Relaxed point defects in MgF2 (Pa-3)

Each is one defect in a periodic cell, named by the atoms that it adds and removes. Nearby atoms may have rearranged, and its site needn't be the most stable one. Unless it was free, the lattice is the bulk crystal's, which may come from another functional.

P in place of one F atom (F63Mg32P, charge +4), loosely relaxed in r2SCAN:
96
Lattice="9.8715 0 0 0 9.8715 0 0 0 9.8715" pbc="T T T"
Mg 4.942 4.869 0.038
F 9.052 6.562 0.591
F 8.996 1.583 0.7
F 3.225 8.886 0.652
F 8.056 8.997 0.743
F 3.102 4.16 0.853
F 4.069 6.457 1.018
F 8.72 4.041 1.123
F 3.757 1.722 1.204
F 6.602 1.529 1.494
F 0.491 9.115 1.517
F 6.697 6.627 1.641
F 1.63 6.883 1.602
F 1.476 2.223 1.675
F 5.855 4.112 1.702
F 5.617 9.057 1.731
Mg 2.761 5.436 2.337
Mg 9.62 7.422 2.263
Mg 2.165 8.776 2.251
Mg 9.447 2.548 2.375
Mg 7.368 9.798 2.431
Mg 7.463 5.026 2.46
P 2.763 1.349 2.564
Mg 5.162 7.326 2.613
Mg 5.693 2.507 2.806
F 9.153 5.734 3.126
F 9.021 0.828 3.216
F 3.085 2.818 3.202
F 4.286 0.94 3.34
F 7.789 3.204 3.259
F 4.351 5.565 3.344
F 3.45 7.938 3.32
F 8.178 8.211 3.266
F 0.587 3.463 3.845
F 0.981 8.408 3.874
F 1.77 5.834 4.032
F 6.549 1.008 4.062
F 6.684 5.84 4.132
F 1.699 1.181 4.218
F 5.793 8.338 4.234
F 5.652 3.355 4.469
Mg 0.032 5.072 4.849
Mg 9.831 0.072 4.863
Mg 2.483 7.469 5.012
Mg 7.424 7.49 4.966
Mg 4.934 0.079 5.083
Mg 7.416 2.559 5.105
Mg 5.036 5.072 5.102
Mg 2.233 2.742 5.298
F 9.164 6.779 5.547
F 3.201 9.197 5.642
F 9.126 1.782 5.669
F 8.222 4.244 5.742
F 3.291 4.298 5.666
F 8.135 9.21 5.665
F 4.156 6.7 5.781
F 4.035 1.739 5.853
F 0.914 4.064 6.408
F 0.764 9.131 6.482
F 1.653 6.637 6.589
F 6.627 6.672 6.615
F 6.608 1.738 6.674
F 5.654 9.167 6.719
F 1.605 1.704 6.805
F 5.679 4.245 6.81
Mg 9.849 7.495 7.288
Mg 2.411 0.04 7.424
Mg 9.787 2.517 7.388
Mg 2.498 5.041 7.351
Mg 7.376 5.002 7.377
Mg 4.956 7.442 7.393
Mg 7.372 9.869 7.356
Mg 4.91 2.494 7.451
F 9.078 5.79 7.937
F 3.297 8.287 8.047
F 8.958 0.884 8.132
F 3.263 3.411 8.133
F 8.195 8.243 8.149
F 8.195 3.41 8.31
F 4.055 5.885 8.36
F 3.992 0.959 8.46
F 0.836 8.186 8.938
F 6.514 0.637 9.006
F 0.733 3.3 9.029
F 1.602 5.662 9.043
F 6.673 5.594 9.139
F 5.656 8.027 9.126
F 1.576 0.798 9.19
F 5.639 3.122 9.203
Mg 9.697 4.95 9.544
Mg 2.409 2.529 9.627
Mg 2.558 7.28 9.558
Mg 7.369 2.256 9.694
Mg 9.729 9.802 9.705
Mg 7.372 7.365 9.769
Mg 4.919 9.689 9.84

P in place of one F atom (F63Mg32P, charge -1, atomic moments summing to 0.5 μB), loosely relaxed in r2SCAN:
96
Lattice="9.8715 0 0 0 9.8715 0 0 0 9.8715" pbc="T T T"
Mg 7.325 2.462 0.001
Mg 7.415 7.439 0
Mg 0.066 0.064 0.064
F 4.452 1.751 0.584
F 3.283 4.263 0.674
F 4.215 6.654 0.742
F 8.969 1.697 0.755
F 8.14 4.134 0.801
F 9.07 6.61 0.78
F 3.311 9.011 0.822
F 8.205 9.099 0.783
F 5.703 4.126 1.651
F 6.635 6.619 1.683
F 1.757 6.652 1.681
F 0.756 8.966 1.696
F 5.767 9.053 1.656
F 6.653 1.682 1.754
P 1.817 1.81 1.827
F 0.587 4.449 1.75
Mg 4.884 2.393 2.427
Mg 2.429 4.881 2.393
Mg 9.644 2.622 2.485
Mg 7.341 4.952 2.467
Mg 0.003 7.321 2.463
Mg 4.958 7.382 2.456
Mg 7.411 9.863 2.48
Mg 2.485 9.644 2.621
F 4.139 5.705 3.179
F 4.265 0.672 3.279
F 9.015 0.822 3.307
F 8.076 3.331 3.308
F 8.975 5.768 3.346
F 3.31 8.075 3.33
F 8.208 8.194 3.258
F 3.361 3.359 3.359
F 5.708 3.18 4.136
F 1.654 5.701 4.126
F 6.546 5.694 4.147
F 0.802 8.139 4.134
F 6.656 0.743 4.213
F 5.754 8.165 4.15
F 0.675 3.282 4.262
F 1.753 0.586 4.449
Mg 4.85 4.847 4.846
Mg 2.394 2.428 4.882
Mg 7.415 7.359 4.924
Mg 9.833 9.842 4.924
Mg 7.385 2.456 4.957
Mg 9.849 4.961 4.979
Mg 2.468 7.339 4.951
Mg 4.982 9.848 4.961
F 4.129 1.652 5.699
F 3.183 4.138 5.704
F 4.15 6.543 5.693
F 8.192 9.047 5.733
F 9.056 1.655 5.764
F 8.166 4.151 5.751
F 9.092 6.629 5.759
F 3.349 8.973 5.768
F 5.697 4.148 6.543
F 6.621 1.683 6.633
F 1.685 6.634 6.62
F 6.618 6.616 6.616
F 0.781 9.068 6.611
F 5.762 9.09 6.629
F 1.684 1.755 6.652
F 0.744 4.214 6.655
Mg 2.465 0.001 7.321
Mg 4.954 2.467 7.338
Mg 7.443 0 7.412
Mg 9.864 2.48 7.408
Mg 7.362 4.924 7.413
Mg 2.457 4.956 7.381
Mg 0.002 7.412 7.439
Mg 4.926 7.413 7.358
F 4.137 0.8 8.139
F 3.334 3.309 8.072
F 9.102 0.783 8.203
F 8.195 3.259 8.207
F 9.049 5.733 8.192
F 4.153 5.752 8.164
F 3.261 8.206 8.194
F 8.191 8.189 8.189
F 1.699 0.753 8.967
F 0.824 3.308 9.011
F 5.771 3.346 8.973
F 5.735 8.19 9.048
F 6.612 0.779 9.067
F 1.658 5.764 9.053
F 6.63 5.759 9.09
F 0.785 8.203 9.1
Mg 2.624 2.485 9.639
Mg 9.843 4.923 9.831
Mg 4.963 4.979 9.847
Mg 4.927 9.831 9.841
Mg 2.481 7.408 9.862

P in place of one F atom (F63Mg32P, charge +1, atomic moments summing to 0.6 μB), loosely relaxed in r2SCAN:
96
Lattice="9.8715 0 0 0 9.8715 0 0 0 9.8715" pbc="T T T"
Mg 4.93 9.815 0.02
F 4.429 1.705 0.732
F 3.308 4.222 0.665
F 9.175 1.683 0.78
F 4.155 6.623 0.822
F 9.08 6.586 0.767
F 8.19 9.065 0.805
F 8.251 4.074 0.86
F 3.251 9.069 0.881
F 6.797 1.651 1.698
F 5.76 4.1 1.661
F 0.775 4.296 1.718
F 6.631 6.62 1.67
F 1.677 6.75 1.652
F 0.749 9.148 1.688
F 5.736 9.07 1.71
P 1.911 2.022 1.855
Mg 2.481 5.102 2.321
Mg 5.115 2.335 2.449
Mg 9.833 7.401 2.438
Mg 7.381 4.978 2.452
Mg 4.994 7.362 2.494
Mg 7.402 9.819 2.51
Mg 9.536 2.582 2.557
Mg 2.409 9.559 2.71
F 2.961 3.022 2.942
F 4.162 5.59 3.208
F 4.116 0.72 3.258
F 9.003 0.814 3.318
F 9.054 5.73 3.261
F 3.338 8.015 3.338
F 8.207 8.176 3.281
F 7.99 3.331 3.359
F 6.548 0.836 4.147
F 5.555 3.218 4.145
F 1.675 5.742 4.093
F 6.587 5.733 4.142
F 0.861 8.241 4.07
F 0.676 3.264 4.211
F 5.754 8.2 4.176
F 1.7 0.72 4.361
Mg 4.931 4.934 4.924
Mg 9.87 4.975 4.945
Mg 9.816 0.007 4.963
Mg 7.334 2.503 5.013
Mg 2.459 7.358 4.975
Mg 7.41 7.391 4.954
Mg 4.917 9.864 4.962
Mg 2.337 2.454 5.073
F 3.214 4.151 5.553
F 4.097 1.661 5.741
F 4.147 6.581 5.73
F 9.114 6.663 5.706
F 3.259 9.032 5.749
F 8.145 9.097 5.722
F 9.051 1.699 5.757
F 8.199 4.181 5.764
F 6.615 1.671 6.64
F 5.746 4.141 6.563
F 0.827 4.169 6.595
F 1.68 6.64 6.619
F 6.625 6.628 6.631
F 0.752 9.072 6.611
F 1.653 1.689 6.742
F 5.691 9.12 6.66
Mg 4.987 2.466 7.359
Mg 9.848 2.502 7.418
Mg 7.402 4.946 7.42
Mg 2.494 5.001 7.359
Mg 4.946 7.422 7.396
Mg 9.866 7.4 7.419
Mg 2.428 9.842 7.401
Mg 7.403 9.862 7.417
F 3.357 3.358 7.976
F 9.059 0.803 8.202
F 8.213 3.282 8.223
F 9.102 5.718 8.167
F 4.185 5.769 8.189
F 3.288 8.237 8.217
F 8.199 8.197 8.197
F 4.054 0.892 8.256
F 0.885 3.278 9.017
F 5.762 3.284 9.023
F 1.672 0.737 9.116
F 6.597 0.762 9.081
F 6.668 5.715 9.109
F 1.701 5.761 9.064
F 0.788 8.188 9.081
F 5.729 8.165 9.097
Mg 2.736 2.435 9.513
Mg 7.418 2.436 9.843
Mg 0.031 4.91 9.826
Mg 2.491 7.435 9.848
Mg 9.846 9.85 9.847
Mg 4.99 4.96 9.861
Mg 7.422 7.406 9.861

P in place of one F atom (F63Mg32P, charge +3, atomic moments summing to 0.6 μB), loosely relaxed in r2SCAN:
96
Lattice="9.8715 0 0 0 9.8715 0 0 0 9.8715" pbc="T T T"
Mg 7.21 2.577 0.008
Mg 7.383 7.396 0.02
Mg 4.904 9.804 0.024
F 3.236 4.077 0.665
F 9.089 6.632 0.722
F 9.392 1.817 0.798
F 8.263 4.113 0.803
F 4.133 6.547 0.831
F 3.227 9.013 0.811
F 8.167 9.127 0.822
F 4.118 1.597 0.856
P 0.903 2.371 1.432
F 0.745 3.98 1.595
F 5.781 4.056 1.596
F 1.646 6.549 1.6
F 0.787 9.2 1.597
F 6.681 1.641 1.675
F 6.654 6.566 1.686
F 5.678 9.044 1.69
Mg 2.665 5.042 2.422
Mg 9.865 7.349 2.425
Mg 4.927 2.406 2.465
Mg 7.441 4.889 2.483
Mg 5.018 7.345 2.468
Mg 7.287 9.777 2.529
Mg 2.459 9.59 2.585
F 3.122 3.194 3.085
F 9.178 5.619 3.207
F 4.293 5.659 3.232
F 8.961 0.524 3.289
F 4.011 0.736 3.3
F 3.345 8.029 3.253
F 8.219 8.078 3.288
F 8.111 3.182 3.407
Mg 9.662 2.162 3.789
F 1.46 0.96 4.027
F 0.927 8.252 4.005
F 5.563 3.296 4.101
F 1.762 5.798 4.061
F 5.769 8.213 4.139
F 6.518 0.873 4.166
F 6.686 5.68 4.176
F 0.929 3.476 4.357
Mg 2.586 2.505 4.941
Mg 4.97 5.003 4.94
Mg 2.534 7.386 4.928
Mg 7.371 7.376 4.944
Mg 4.919 9.845 4.938
Mg 0.098 5.106 5.022
Mg 9.738 9.587 4.954
Mg 7.126 2.619 5.059
F 9.095 1.673 5.575
F 3.286 4.225 5.611
F 9.125 6.751 5.645
F 3.164 9.144 5.631
F 4.19 1.674 5.73
F 4.192 6.663 5.726
F 8.287 4.161 5.771
F 8.062 9.078 5.773
F 5.818 4.09 6.512
F 1.666 6.631 6.537
F 1.674 1.686 6.594
F 6.637 6.642 6.641
F 0.728 9.079 6.609
F 6.657 1.685 6.688
F 0.802 4.198 6.741
F 5.62 9.145 6.672
Mg 4.971 2.466 7.342
Mg 2.518 5.013 7.323
Mg 9.847 2.492 7.357
Mg 7.395 4.954 7.391
Mg 0 7.405 7.371
Mg 4.959 7.422 7.413
Mg 2.427 9.85 7.358
Mg 7.333 9.859 7.465
F 3.301 3.338 7.946
F 9.038 5.788 8.078
F 9.043 0.849 8.194
F 4.171 5.767 8.185
F 3.289 8.239 8.154
F 4.001 0.94 8.298
F 8.208 3.306 8.26
F 8.271 8.274 8.285
F 5.606 3.266 9.024
F 1.671 5.686 9.014
F 0.86 8.087 9.013
F 1.616 0.741 9.103
F 6.54 0.819 9.11
F 6.643 5.687 9.095
F 5.739 8.175 9.095
F 0.846 3.212 9.17
Mg 2.83 2.331 9.463
Mg 9.791 5.022 9.669
Mg 9.798 9.618 9.685
Mg 2.521 7.343 9.808
Mg 4.943 4.953 9.856
